Relaxed structures from a DFT study of N on O's site in In2O3 (Ia-3)

They can include metastable forms, forms that only their symmetry keeps from distorting, and reference structures, such as a clean host or a free molecule. Many lattices were held, and may come from another functional. Learned potentials proposed many of the starting structures, and made any amorphous part.

A supercell with the defect (32 In, 1 N and 47 O atoms, charge -1), relaxed in r2SCAN:
80
Lattice="0 10.157 0 0 0 -10.157 -10.157 0 0" pbc="T T T"
In -7.619 2.892 -10.154
In -10.154 5.088 -10.155
O -6.498 1.34 -9.185
O -3.655 3.732 -9.188
O -8.726 6.405 -9.173
O -1.449 8.8 -9.166
O -0.957 1.401 -8.832
O -9.196 3.653 -8.812
O -4.109 6.496 -8.814
O -6.058 8.719 -8.834
O -3.736 0.965 -8.733
O -6.42 4.109 -8.727
O -1.341 6.037 -8.718
O -8.832 9.19 -8.661
In -5.081 2.531 -7.964
In -10.152 7.62 -7.959
In -7.971 5.077 -7.617
In -2.886 5.075 -7.615
In -7.276 10.15 -7.619
In -2.19 10.147 -7.625
In -0.002 2.53 -7.284
In -5.08 7.621 -7.284
O -8.814 0.986 -6.506
O -1.345 4.106 -6.499
O -6.418 6.04 -6.507
O -3.741 9.191 -6.507
O -6.046 1.424 -6.415
O -4.116 3.651 -6.419
O -9.199 6.49 -6.422
O -0.978 8.727 -6.42
O -1.433 1.344 -6.056
O -6.486 8.808 -6.057
O -8.735 3.738 -6.044
O -3.653 6.418 -6.044
In -0.001 0 -5.088
In -7.63 2.191 -5.07
In -2.541 2.881 -5.075
In -5.08 5.079 -5.076
In -0.001 5.081 -5.072
In -7.623 7.27 -5.092
In -2.535 7.967 -5.077
In -5.089 10.15 -5.073
O -8.735 8.82 -4.215
O -3.669 1.343 -4.116
O -6.504 3.738 -4.11
O -1.415 6.431 -4.1
O -6.443 0.961 -3.653
O -9.202 1.436 -3.745
O -0.972 3.654 -3.734
O -3.739 4.108 -3.653
O -8.809 6.038 -3.669
O -6.04 6.507 -3.742
O -4.112 8.729 -3.743
O -1.36 9.206 -3.679
In -5.094 2.529 -2.882
In -10.139 7.64 -2.856
In -2.883 0.001 -2.543
In -7.272 5.096 -2.535
In -2.193 5.076 -2.535
In -7.987 10.123 -2.528
In -10.149 2.543 -2.185
In -5.072 7.622 -2.188
O -6.334 9.212 -1.453
O -1.362 0.993 -1.44
O -8.815 4.144 -1.424
O -3.748 6.039 -1.428
N -9.172 8.744 -1.36
O -4.115 1.43 -1.341
O -6.046 3.655 -1.342
O -1 6.467 -1.335
O -8.736 1.404 -0.957
O -1.423 3.735 -0.958
O -6.492 6.416 -0.961
O -3.616 8.815 -0.968
In -2.532 2.187 -0.003
In -5.081 5.079 0
In -2.531 7.264 0
In -7.663 7.976 -0.048
In -10.154 10.109 -0.046
In -5.072 10.147 -0.002

A supercell with the defect (32 In, 1 N and 47 O atoms, charge -1), relaxed in HSE06:
80
Lattice="0 10.157 0 0 0 -10.157 -10.157 0 0" pbc="T T T"
In -7.618 2.891 -10.153
In -10.155 5.088 -10.153
O -6.497 1.339 -9.178
O -3.655 3.732 -9.181
O -8.727 6.404 -9.167
O -1.449 8.8 -9.162
O -0.965 1.398 -8.832
O -9.19 3.654 -8.81
O -4.103 6.494 -8.814
O -6.065 8.719 -8.837
O -3.739 0.97 -8.736
O -6.419 4.103 -8.728
O -1.339 6.042 -8.716
O -8.834 9.184 -8.658
In -5.08 2.53 -7.961
In -10.152 7.62 -7.956
In -7.968 5.076 -7.616
In -2.882 5.074 -7.614
In -7.279 10.149 -7.619
In -2.194 10.145 -7.628
In -0.003 2.529 -7.286
In -5.081 7.621 -7.288
O -8.816 0.993 -6.505
O -1.344 4.099 -6.496
O -6.417 6.046 -6.506
O -3.743 9.185 -6.507
O -6.053 1.422 -6.414
O -4.11 3.652 -6.417
O -9.193 6.486 -6.421
O -0.985 8.727 -6.421
O -1.434 1.342 -6.062
O -6.483 8.809 -6.064
O -8.736 3.739 -6.048
O -3.653 6.417 -6.049
In -0.001 0 -5.091
In -7.631 2.193 -5.069
In -2.54 2.878 -5.074
In -5.08 5.08 -5.075
In 0 5.081 -5.07
In -7.624 7.272 -5.094
In -2.534 7.964 -5.077
In -5.09 10.15 -5.073
O -8.736 8.822 -4.218
O -3.671 1.343 -4.11
O -6.503 3.739 -4.104
O -1.412 6.431 -4.092
O -6.443 0.967 -3.653
O -9.198 1.435 -3.745
O -0.978 3.656 -3.734
O -3.74 4.103 -3.653
O -8.809 6.045 -3.67
O -6.045 6.506 -3.743
O -4.106 8.731 -3.744
O -1.358 9.201 -3.682
In -5.095 2.529 -2.88
In -10.137 7.642 -2.85
In -2.879 0.002 -2.544
In -7.275 5.097 -2.535
In -2.195 5.076 -2.533
In -7.988 10.124 -2.528
In -10.148 2.544 -2.186
In -5.072 7.623 -2.191
O -6.333 9.207 -1.455
O -1.36 0.998 -1.44
O -8.817 4.142 -1.422
O -3.749 6.045 -1.426
N -9.167 8.749 -1.36
O -4.11 1.429 -1.341
O -6.052 3.657 -1.34
O -1.005 6.463 -1.331
O -8.737 1.408 -0.962
O -1.423 3.735 -0.962
O -6.49 6.415 -0.968
O -3.615 8.816 -0.975
In -7.665 7.972 -0.051
In -2.532 2.188 -0.003
In -5.081 5.079 0
In -2.531 7.266 0
In -10.154 10.108 -0.047
In -5.074 10.146 -0.005

A supercell with the defect (32 In, 1 N and 47 O atoms, charge -1), relaxed in PBEsol:
80
Lattice="0 10.157 0 0 0 -10.157 -10.157 0 0" pbc="T T T"
In -7.619 2.892 -10.154
In -10.154 5.089 -10.153
O -6.496 1.34 -9.183
O -3.657 3.731 -9.185
O -8.726 6.407 -9.17
O -1.447 8.799 -9.165
O -0.96 1.397 -8.832
O -9.194 3.654 -8.811
O -4.106 6.493 -8.813
O -6.062 8.72 -8.834
O -3.736 0.968 -8.736
O -6.42 4.106 -8.729
O -1.34 6.04 -8.718
O -8.832 9.189 -8.665
In -5.081 2.531 -7.965
In -10.151 7.621 -7.959
In -7.971 5.076 -7.616
In -2.886 5.075 -7.614
In -7.276 10.149 -7.619
In -2.191 10.146 -7.627
In -0.003 2.529 -7.284
In -5.08 7.621 -7.285
O -8.814 0.988 -6.506
O -1.345 4.103 -6.496
O -6.418 6.042 -6.506
O -3.742 9.189 -6.505
O -6.05 1.422 -6.416
O -4.114 3.653 -6.419
O -9.197 6.486 -6.422
O -0.981 8.729 -6.421
O -1.433 1.344 -6.06
O -6.484 8.808 -6.061
O -8.738 3.737 -6.046
O -3.654 6.419 -6.045
In -0.002 0.002 -5.09
In -7.63 2.191 -5.07
In -2.541 2.882 -5.075
In -5.08 5.08 -5.075
In -0.001 5.08 -5.07
In -7.623 7.269 -5.093
In -2.535 7.967 -5.077
In -5.09 10.15 -5.073
O -8.737 8.82 -4.214
O -3.671 1.344 -4.114
O -6.503 3.738 -4.107
O -1.412 6.432 -4.095
O -6.443 0.963 -3.655
O -9.201 1.435 -3.744
O -0.975 3.656 -3.733
O -3.739 4.106 -3.653
O -8.808 6.043 -3.67
O -6.043 6.506 -3.741
O -4.109 8.731 -3.742
O -1.358 9.204 -3.68
In -5.094 2.529 -2.882
In -10.137 7.641 -2.857
In -2.883 0.002 -2.543
In -7.272 5.097 -2.535
In -2.192 5.075 -2.534
In -7.989 10.124 -2.53
In -10.148 2.544 -2.183
In -5.072 7.623 -2.188
O -6.338 9.211 -1.453
O -1.361 0.995 -1.439
O -8.815 4.142 -1.421
O -3.747 6.041 -1.426
N -9.171 8.747 -1.361
O -4.113 1.428 -1.342
O -6.049 3.657 -1.342
O -0.999 6.467 -1.335
O -8.737 1.4 -0.959
O -1.421 3.735 -0.959
O -6.49 6.418 -0.963
O -3.617 8.814 -0.97
In -2.531 2.186 -0.003
In -5.082 5.078 0
In -2.531 7.262 0.001
In -7.663 7.977 -0.049
In -5.073 10.146 -0.003
In 0 10.107 -0.047

A supercell with the defect (32 In, 1 N and 47 O atoms, charge -1), relaxed in RPBE:
80
Lattice="0 10.157 0 0 0 -10.157 -10.157 0 0" pbc="T T T"
In -7.617 2.894 -10.153
In -10.151 5.091 -10.154
In -5.081 5.078 -10.156
O -6.506 1.334 -9.188
O -3.645 3.736 -9.189
O -8.712 6.404 -9.175
O -1.458 8.804 -9.17
O -0.953 1.407 -8.839
O -9.197 3.645 -8.817
O -4.109 6.504 -8.819
O -6.059 8.707 -8.842
O -3.741 0.963 -8.724
O -6.413 4.11 -8.717
O -1.333 6.034 -8.708
O -8.839 9.197 -8.656
In -5.08 2.53 -7.965
In -10.151 7.62 -7.962
In -7.971 5.076 -7.615
In -2.886 5.074 -7.614
In -2.189 10.146 -7.626
In -7.274 10.15 -7.62
In -0.004 2.53 -7.284
In -5.08 7.62 -7.284
O -8.819 0.985 -6.516
O -1.339 4.106 -6.507
O -6.411 6.037 -6.516
O -3.748 9.194 -6.516
O -6.046 1.433 -6.409
O -4.118 3.642 -6.413
O -9.201 6.497 -6.417
O -0.976 8.717 -6.416
O -1.445 1.338 -6.056
O -6.495 8.812 -6.058
O -8.727 3.742 -6.041
O -3.643 6.412 -6.041
In -0.002 0.002 -5.09
In -7.632 2.188 -5.069
In -2.541 2.882 -5.074
In -5.08 5.079 -5.075
In -0.002 5.079 -5.07
In -7.622 7.266 -5.092
In -2.535 7.967 -5.077
In -5.092 10.149 -5.073
O -8.724 8.828 -4.218
O -3.662 1.337 -4.118
O -6.516 3.744 -4.111
O -1.424 6.425 -4.101
O -9.208 1.445 -3.749
O -0.971 3.644 -3.738
O -8.815 6.039 -3.659
O -6.037 6.518 -3.747
O -4.114 8.719 -3.748
O -1.352 9.207 -3.669
O -6.44 0.959 -3.644
O -3.746 4.108 -3.641
In -5.096 2.528 -2.884
In -10.137 7.641 -2.859
In -2.886 0.002 -2.544
In -7.269 5.098 -2.535
In -2.191 5.074 -2.535
In -7.994 10.123 -2.528
In -10.146 2.545 -2.181
In -5.071 7.622 -2.185
O -1.356 0.992 -1.451
O -6.333 9.219 -1.466
O -8.819 4.147 -1.433
O -3.752 6.035 -1.437
N -9.176 8.737 -1.357
O -4.117 1.439 -1.335
O -6.044 3.647 -1.336
O -0.994 6.478 -1.332
O -8.725 1.394 -0.955
O -1.431 3.742 -0.953
O -6.499 6.414 -0.957
O -3.607 8.82 -0.965
In -7.663 7.982 -0.051
In -2.531 2.185 -0.003
In -2.53 7.259 0
In -5.072 10.145 -0.002
In 0 10.107 -0.049
